Relaxed structures: P63/mmc CuS(0001) on C2/m Zn2V2O7(021)

7 cells of CuS(0001) on 2 of Zn2V2O7(021), with [1-100] along [100]; the film is strained by +1.6% and −4.8% in the plane and +0.8% along its normal. The learned potential PET-MAD placed the film on the substrate, for up to three pairs of terminations. DFT then relaxed up to 6 Å on each side of the interface, with the rest of the substrate held and the rest of the film rigid, and the same atoms of each slab alone.

The interface (42 Cu, 84 O, 42 S, 24 V and 24 Zn atoms), relaxed in r2SCAN+rVV10:
216
Lattice="6.4481 0 0 2.4052 12.8288 0 0 0 48" pbc="T T F"
O 3.028 5.713 6.504
O 7.455 12.128 6.504
O 0.895 4.731 7.899
O 5.322 11.146 7.899
O 1.679 0.934 7.95
V 2.855 5.232 7.989
O 6.106 7.348 7.95
V 7.282 11.647 7.989
Zn 1.151 2.752 8.314
O 2.959 3.383 8.267
Zn 5.578 9.166 8.314
O 7.385 9.797 8.267
O 4.648 5.158 8.548
O 2.627 11.573 8.548
V 6.18 5.83 8.651
V 4.158 12.244 8.651
Zn 4.196 2.13 8.864
Zn 2.174 8.544 8.864
O 4.431 0.213 9.016
O 2.41 6.627 9.016
O 6.05 2.641 9.47
O 4.029 9.055 9.47
O 6.494 5.936 10.351
O 4.473 12.35 10.351
O 3.971 2.116 10.925
O 1.95 8.53 10.925
Zn 3.96 0.007 11.031
Zn 1.939 6.421 11.031
V 6.175 2.527 11.216
V 4.154 8.942 11.216
O 1.443 2.941 11.393
O 3.246 4.928 11.41
O 5.87 9.356 11.393
O 7.673 11.343 11.41
O 6.143 0.972 11.787
O 4.121 7.386 11.787
V 3.08 3.301 11.863
Zn 5.299 5.775 11.929
V 7.507 9.715 11.863
Zn 3.278 12.19 11.929
O 5.492 3.747 12.254
O 3.47 10.161 12.254
O 2.841 0.041 12.718
O 7.267 6.456 12.718
O 3.224 3.057 13.531
O 7.65 9.471 13.531
O 5.095 5.757 14.003
O 3.073 12.172 14.003
Zn 5.245 3.712 14.313
Zn 3.224 10.127 14.313
V 7.392 6.202 14.394
V 5.371 12.617 14.394
O 6.448 2.147 14.567
O 4.426 8.562 14.567
O 4.644 0.153 14.715
O 2.623 6.567 14.715
O 7.267 4.573 14.862
O 5.246 10.987 14.862
V 6.323 0.518 15.035
V 4.301 6.932 15.035
Zn 2.022 3.008 15.116
Zn 6.448 9.422 15.116
O 2.172 0.963 15.426
O 6.599 7.377 15.426
O 4.043 3.663 15.898
O 2.022 10.078 15.898
O 6.448 0.264 16.711
O 4.426 6.679 16.711
O 1.871 2.965 17.184
O 6.297 9.379 17.184
Zn 2.022 0.92 17.494
Zn 6.448 7.334 17.494
V 4.168 3.409 17.574
V 2.147 9.824 17.574
O 1.202 5.769 17.747
O 5.629 12.183 17.747
O 5.847 3.775 17.895
O 3.825 10.189 17.895
O 4.043 1.78 18.042
O 2.022 8.194 18.042
V 1.077 4.14 18.215
V 5.504 10.554 18.215
Zn 5.245 0.215 18.296
Zn 3.224 6.63 18.296
O 3.375 4.585 18.606
O 7.802 10.999 18.606
O 0.819 0.87 19.078
O 5.246 7.285 19.078
O 1.202 3.886 19.892
O 5.629 10.3 19.892
O 4.958 0.126 20.391
O 2.928 6.563 20.369
Zn 3.165 4.555 20.664
V 5.392 7.033 20.747
Zn 7.577 10.947 20.681
V 0.975 0.631 20.751
O 4.359 2.97 20.778
O 2.364 9.387 20.773
O 5.224 5.405 21.205
O 7.003 7.44 21.225
O 3.214 11.836 21.219
O 2.588 1.022 21.252
V 4.33 1.419 21.388
V 2.289 7.828 21.383
Zn 4.419 10.243 21.438
Zn 6.486 3.882 21.477
O 6.478 1.803 21.678
O 4.439 8.175 21.69
O 1.988 4.351 22.281
O 6.507 10.496 22.367
O 4.421 1.37 23.178
O 2.34 7.788 23.185
O 4.047 10.171 23.429
O 6.084 3.795 23.492
Zn 6.261 1.82 23.71
Zn 4.183 8.191 23.712
V 2.274 4.571 23.949
O 3.811 5.306 23.967
V 6.754 10.904 23.997
O 8.242 11.702 23.953
Zn 2.865 1.273 24.256
O 1.084 0.615 24.391
O 5.5 7.069 24.431
Zn 7.294 7.714 24.371
V 3.589 11.547 24.421
V 5.588 5.163 24.483
O 5.54 12.036 24.584
O 1.091 5.66 24.719
O 2.392 3.101 24.771
O 6.937 9.546 25.084
O 5.342 4.49 25.928
O 3.39 10.845 25.861
Cu 7.152 9.731 27.15
Cu 4.308 4.224 27.562
Cu 3.834 11.513 27.627
Cu 1.178 2.383 27.713
Cu 7.396 6.049 27.663
Cu 4.527 0.497 27.84
Cu 4.093 7.891 27.799
S 1.921 7.985 27.877
S 2.359 0.585 28.045
S 2.191 4.285 28.012
S 5.485 2.428 28.138
S 5.117 9.784 28.121
S 8.116 11.533 28.136
S 5.277 6.117 28.253
S 1.95 7.948 30.066
S 2.379 0.611 30.197
S 2.178 4.283 30.163
S 5.093 9.752 30.229
S 8.114 11.548 30.244
S 5.507 2.412 30.256
S 5.296 6.118 30.336
Cu 3.094 6.197 30.941
Cu 2.928 9.783 30.94
Cu 0.249 0.618 30.96
Cu 3.343 2.507 30.954
Cu 6.509 4.303 30.96
Cu 6.337 8.017 30.96
Cu 5.97 11.687 30.966
S 0.3 0.714 33.256
Cu 4.613 0.785 33.254
S 3.407 2.546 33.256
Cu 1.272 2.618 33.254
S 6.514 4.379 33.256
Cu 4.379 4.45 33.254
S 3.173 6.212 33.256
Cu 7.486 6.283 33.254
S 6.28 8.044 33.256
Cu 4.145 8.116 33.254
S 2.939 9.877 33.256
Cu 7.252 9.948 33.254
S 6.047 11.71 33.256
Cu 3.911 11.781 33.254
Cu 0.305 0.761 35.582
Cu 3.412 2.593 35.582
Cu 6.519 4.426 35.582
Cu 3.178 6.259 35.582
Cu 6.285 8.091 35.582
Cu 2.944 9.924 35.582
Cu 6.051 11.757 35.582
S 2.444 0.701 36.307
S 5.551 2.534 36.307
S 2.21 4.367 36.307
S 5.317 6.199 36.307
S 1.976 8.032 36.307
S 5.083 9.864 36.307
S 8.19 11.697 36.307
S 2.444 0.704 38.398
S 5.551 2.536 38.398
S 2.21 4.369 38.398
S 5.317 6.202 38.398
S 1.976 8.034 38.398
S 5.083 9.867 38.398
S 8.19 11.7 38.398
Cu 4.582 0.639 39.172
Cu 1.24 2.472 39.172
Cu 4.348 4.305 39.172
Cu 7.455 6.137 39.172
Cu 4.114 7.97 39.172
Cu 7.221 9.803 39.172
Cu 3.88 11.635 39.172
S 4.583 0.64 41.446
S 1.242 2.473 41.446
S 4.349 4.306 41.446
S 7.456 6.138 41.446
S 4.115 7.971 41.446
S 7.222 9.804 41.446
S 3.881 11.636 41.446
Cu 0.27 0.569 41.482
Cu 3.377 2.401 41.482
Cu 6.484 4.234 41.482
Cu 3.143 6.067 41.482
Cu 6.25 7.9 41.482
Cu 2.909 9.732 41.482
Cu 6.016 11.565 41.482

The strained slab of P63/mmc CuS(0001) alone (42 Cu and 42 S atoms), relaxed in r2SCAN+rVV10:
84
Lattice="6.4481 0 0 2.4052 12.8288 0 0 0 26.88" pbc="T T F"
Cu 4.541 0.508 6.61
Cu 1.2 2.341 6.61
Cu 4.307 4.174 6.611
Cu 7.414 6.006 6.61
Cu 4.073 7.839 6.61
Cu 7.18 9.672 6.61
Cu 3.839 11.504 6.611
S 2.406 0.584 6.842
S 5.513 2.417 6.842
S 2.172 4.249 6.843
S 5.279 6.082 6.846
S 1.938 7.915 6.839
S 5.045 9.747 6.844
S 8.152 11.58 6.844
S 2.4 0.58 9.013
S 5.507 2.413 9.012
S 2.166 4.245 9.013
S 5.273 6.078 9.015
S 1.932 7.911 9.011
S 5.039 9.744 9.014
S 8.146 11.576 9.014
Cu 0.259 0.647 9.77
Cu 3.366 2.479 9.77
Cu 6.473 4.311 9.77
Cu 3.13 6.146 9.77
Cu 6.24 7.978 9.77
Cu 2.897 9.809 9.77
Cu 6.004 11.644 9.77
S 0.35 0.654 12.053
Cu 4.663 0.725 12.051
S 3.457 2.486 12.053
Cu 1.322 2.558 12.051
S 6.565 4.319 12.053
Cu 4.429 4.39 12.051
S 3.224 6.152 12.053
Cu 7.536 6.223 12.051
S 6.331 7.984 12.053
Cu 4.195 8.056 12.051
S 2.99 9.817 12.053
Cu 7.302 9.888 12.051
S 6.097 11.65 12.053
Cu 3.961 11.721 12.051
Cu 0.355 0.701 14.379
Cu 3.462 2.534 14.379
Cu 6.569 4.366 14.379
Cu 3.228 6.199 14.379
Cu 6.335 8.032 14.379
Cu 2.994 9.864 14.379
Cu 6.101 11.697 14.379
S 2.494 0.641 15.105
S 5.601 2.474 15.105
S 2.26 4.307 15.105
S 5.367 6.139 15.105
S 2.026 7.972 15.105
S 5.133 9.805 15.105
S 8.24 11.637 15.105
S 2.494 0.644 17.195
S 5.601 2.476 17.195
S 2.26 4.309 17.195
S 5.367 6.142 17.195
S 2.026 7.974 17.195
S 5.133 9.807 17.195
S 8.24 11.64 17.195
Cu 4.632 0.579 17.969
Cu 1.291 2.412 17.969
Cu 4.398 4.245 17.969
Cu 7.505 6.077 17.969
Cu 4.164 7.91 17.969
Cu 7.271 9.743 17.969
Cu 3.93 11.576 17.969
S 4.633 0.58 20.244
S 1.292 2.413 20.244
S 4.399 4.246 20.244
S 7.506 6.078 20.244
S 4.165 7.911 20.244
S 7.272 9.744 20.244
S 3.932 11.576 20.244
Cu 0.32 0.509 20.279
Cu 3.427 2.342 20.279
Cu 6.534 4.174 20.279
Cu 3.193 6.007 20.279
Cu 6.3 7.84 20.279
Cu 2.959 9.672 20.279
Cu 6.066 11.505 20.279

The interface (42 Cu, 84 O, 42 S, 24 V and 24 Zn atoms), relaxed in r2SCAN+rVV10:
216
Lattice="6.4481 0 0 2.4052 12.8288 0 0 0 50.4" pbc="T T F"
O 3.028 5.713 7.402
O 7.455 12.128 7.402
O 1.679 0.934 8.848
O 0.895 4.731 8.797
O 6.106 7.348 8.848
O 5.322 11.146 8.797
V 2.855 5.232 8.887
V 7.282 11.647 8.887
Zn 1.151 2.752 9.212
O 2.959 3.383 9.164
Zn 5.578 9.166 9.212
O 7.385 9.797 9.164
O 4.648 5.158 9.446
O 2.627 11.573 9.446
V 6.18 5.83 9.549
V 4.158 12.244 9.549
Zn 4.196 2.13 9.762
Zn 2.174 8.544 9.762
O 4.431 0.213 9.914
O 2.41 6.627 9.914
O 6.05 2.641 10.367
O 4.029 9.055 10.367
O 6.494 5.936 11.248
O 4.473 12.35 11.248
O 3.971 2.116 11.822
O 1.95 8.53 11.822
Zn 3.96 0.007 11.928
Zn 1.939 6.421 11.928
V 6.175 2.527 12.113
V 4.154 8.942 12.113
O 1.443 2.941 12.291
O 3.246 4.928 12.308
O 5.87 9.356 12.291
O 7.673 11.343 12.308
O 6.143 0.972 12.685
O 4.121 7.386 12.685
V 3.08 3.301 12.76
Zn 5.299 5.775 12.827
V 7.507 9.715 12.76
Zn 3.278 12.19 12.827
O 5.492 3.747 13.152
O 3.47 10.161 13.152
O 2.841 0.041 13.615
O 7.267 6.456 13.615
O 3.224 3.057 14.429
O 7.65 9.471 14.429
O 5.095 5.757 14.901
O 3.073 12.172 14.901
Zn 5.245 3.712 15.211
Zn 3.224 10.127 15.211
V 7.392 6.202 15.292
V 5.371 12.617 15.292
O 6.448 2.147 15.465
O 4.426 8.562 15.465
O 4.644 0.153 15.612
O 2.623 6.567 15.612
O 7.267 4.573 15.76
O 5.246 10.987 15.76
V 6.323 0.518 15.933
V 4.301 6.932 15.933
Zn 2.022 3.008 16.013
Zn 6.448 9.422 16.013
O 2.172 0.963 16.323
O 6.599 7.377 16.323
O 4.043 3.663 16.796
O 2.022 10.078 16.796
O 6.448 0.264 17.609
O 4.426 6.679 17.609
O 1.871 2.965 18.081
O 6.297 9.379 18.081
Zn 2.022 0.92 18.391
Zn 6.448 7.334 18.391
V 4.168 3.409 18.472
V 2.147 9.824 18.472
O 1.202 5.769 18.645
O 5.629 12.183 18.645
O 5.847 3.775 18.792
O 3.825 10.189 18.792
O 4.043 1.78 18.94
O 2.022 8.194 18.94
V 1.077 4.14 19.113
V 5.504 10.554 19.113
Zn 5.245 0.215 19.194
Zn 3.224 6.63 19.194
O 3.375 4.585 19.504
O 7.802 10.999 19.504
O 0.819 0.87 19.976
O 5.246 7.285 19.976
O 1.202 3.886 20.789
O 5.629 10.3 20.789
O 4.98 0.165 21.265
O 2.967 6.591 21.263
V 0.965 0.623 21.647
Zn 3.175 4.562 21.572
V 5.381 7.044 21.648
Zn 7.577 10.974 21.576
O 4.355 2.959 21.729
O 2.312 9.381 21.735
O 2.59 0.999 22.126
O 5.214 5.414 22.109
O 7.013 7.406 22.127
O 3.203 11.823 22.108
V 4.316 1.397 22.305
V 2.286 7.816 22.302
Zn 6.502 3.89 22.411
Zn 4.477 10.311 22.428
O 6.497 1.793 22.586
O 4.476 8.229 22.586
O 1.977 4.364 23.154
O 6.374 10.796 23.171
O 4.42 1.286 24.071
O 2.403 7.705 24.066
O 6.068 3.73 24.425
O 4.028 10.149 24.476
Zn 6.27 1.783 24.635
Zn 4.247 8.198 24.637
V 2.266 4.491 24.843
O 3.805 5.176 24.932
V 6.68 10.916 24.86
O 8.22 11.602 24.928
Zn 2.884 1.164 25.249
O 5.496 6.951 25.249
Zn 7.313 7.588 25.231
O 1.061 0.531 25.263
V 5.595 5.099 25.431
V 3.55 11.517 25.478
O 2.325 2.982 25.58
O 1.104 5.6 25.585
O 6.763 9.405 25.588
O 5.518 12.008 25.634
O 5.439 4.53 26.924
O 3.324 10.967 26.972
Cu 6.205 4.528 28.742
Cu 2.764 10.13 28.672
Cu 6.488 0.877 29.24
Cu 3.135 2.807 29.191
Cu 2.936 6.416 29.228
Cu 6.118 8.213 29.245
Cu 5.771 11.858 29.19
S 2.208 0.847 29.276
S 1.857 4.544 29.337
S 1.819 8.267 29.295
S 5.274 2.639 29.395
S 5.092 6.333 29.408
S 4.849 9.935 29.417
S 7.913 11.794 29.374
Cu 2.17 0.802 31.562
Cu 5.281 2.63 31.634
Cu 1.934 4.473 31.597
Cu 5.051 6.298 31.642
Cu 1.715 8.146 31.576
Cu 4.802 9.969 31.646
Cu 7.919 11.791 31.621
S 4.309 0.739 32.385
S 0.974 2.579 32.38
S 4.077 4.409 32.385
S 7.195 6.253 32.382
S 3.849 8.071 32.39
S 6.95 9.905 32.385
S 3.608 11.746 32.383
S 4.316 0.747 34.475
S 0.975 2.58 34.475
S 4.082 4.412 34.475
S 7.189 6.245 34.475
S 3.848 8.078 34.475
S 6.955 9.91 34.475
S 3.614 11.743 34.475
Cu 6.455 0.686 35.201
Cu 3.114 2.518 35.201
Cu 6.221 4.351 35.201
Cu 2.88 6.184 35.201
Cu 5.987 8.016 35.201
Cu 2.646 9.849 35.201
Cu 5.753 11.682 35.201
Cu 2.141 0.662 37.531
S 6.453 0.735 37.528
Cu 5.248 2.495 37.531
S 3.112 2.567 37.528
Cu 1.907 4.328 37.531
S 6.219 4.4 37.528
S 2.878 6.233 37.528
Cu 5.014 6.16 37.531
Cu 1.673 7.993 37.531
S 5.985 8.065 37.528
Cu 4.78 9.826 37.531
S 2.644 9.898 37.528
S 5.751 11.731 37.528
Cu 7.887 11.658 37.531
Cu 6.496 0.705 39.838
Cu 3.154 2.537 39.838
Cu 6.262 4.37 39.838
Cu 2.921 6.203 39.838
Cu 6.028 8.036 39.838
Cu 2.687 9.868 39.838
Cu 5.794 11.701 39.838
S 4.357 0.774 40.551
S 1.016 2.607 40.551
S 4.124 4.439 40.551
S 7.231 6.272 40.551
S 3.89 8.105 40.551
S 6.997 9.938 40.551
S 3.656 11.77 40.551
S 4.372 0.821 42.736
S 1.031 2.654 42.736
S 4.138 4.486 42.736
S 7.245 6.319 42.736
S 3.904 8.152 42.736
S 7.011 9.985 42.736
S 3.67 11.817 42.736
Cu 2.237 0.895 42.979
Cu 5.344 2.728 42.979
Cu 2.003 4.56 42.979
Cu 5.11 6.393 42.979
Cu 1.769 8.226 42.979
Cu 4.876 10.058 42.979
Cu 7.983 11.891 42.979

The strained slab of P63/mmc CuS(0001) alone (42 Cu and 42 S atoms), relaxed in r2SCAN+rVV10:
84
Lattice="6.4481 0 0 2.4052 12.8288 0 0 0 26.88" pbc="T T F"
Cu 6.484 0.895 6.598
Cu 3.141 2.724 6.598
Cu 6.25 4.561 6.591
Cu 2.908 6.391 6.589
Cu 6.016 8.224 6.586
Cu 2.675 10.057 6.588
Cu 5.783 11.888 6.589
S 2.172 0.819 6.652
S 5.277 2.656 6.652
S 1.937 4.487 6.654
S 5.043 6.32 6.657
S 1.703 8.152 6.656
S 4.811 9.984 6.656
S 7.918 11.818 6.654
Cu 2.169 0.802 8.93
Cu 5.276 2.634 8.928
Cu 1.935 4.467 8.93
Cu 5.04 6.298 8.932
Cu 1.701 8.134 8.93
Cu 4.809 9.966 8.932
Cu 7.915 11.798 8.929
S 4.307 0.739 9.699
S 0.965 2.572 9.698
S 4.074 4.404 9.698
S 7.181 6.238 9.698
S 3.839 8.07 9.699
S 6.946 9.902 9.698
S 3.605 11.736 9.698
S 4.308 0.743 11.79
S 0.967 2.575 11.79
S 4.074 4.408 11.79
S 7.181 6.241 11.79
S 3.84 8.073 11.79
S 6.947 9.906 11.79
S 3.606 11.739 11.79
Cu 6.447 0.681 12.516
Cu 3.106 2.514 12.516
Cu 6.213 4.347 12.516
Cu 2.872 6.18 12.516
Cu 5.979 8.012 12.516
Cu 2.638 9.845 12.516
Cu 5.745 11.678 12.516
Cu 2.133 0.658 14.845
S 6.445 0.73 14.843
Cu 5.24 2.491 14.845
S 3.104 2.563 14.843
Cu 1.899 4.324 14.845
S 6.211 4.396 14.843
S 2.87 6.228 14.843
Cu 5.006 6.156 14.845
Cu 1.665 7.989 14.845
S 5.977 8.061 14.843
Cu 4.772 9.822 14.845
S 2.636 9.894 14.843
S 5.743 11.726 14.843
Cu 7.879 11.654 14.845
Cu 6.488 0.701 17.153
Cu 3.147 2.533 17.153
Cu 6.254 4.366 17.153
Cu 2.913 6.199 17.153
Cu 6.02 8.031 17.153
Cu 2.679 9.864 17.153
Cu 5.786 11.697 17.153
S 4.349 0.77 17.866
S 1.008 2.603 17.866
S 4.116 4.435 17.866
S 7.223 6.268 17.866
S 3.882 8.101 17.866
S 6.989 9.933 17.866
S 3.648 11.766 17.866
S 4.364 0.817 20.05
S 1.023 2.65 20.05
S 4.13 4.482 20.05
S 7.237 6.315 20.05
S 3.896 8.148 20.05
S 7.003 9.98 20.05
S 3.662 11.813 20.05
Cu 2.229 0.891 20.294
Cu 5.336 2.724 20.294
Cu 1.995 4.556 20.294
Cu 5.102 6.389 20.294
Cu 1.761 8.222 20.294
Cu 4.868 10.054 20.294
Cu 7.975 11.887 20.294
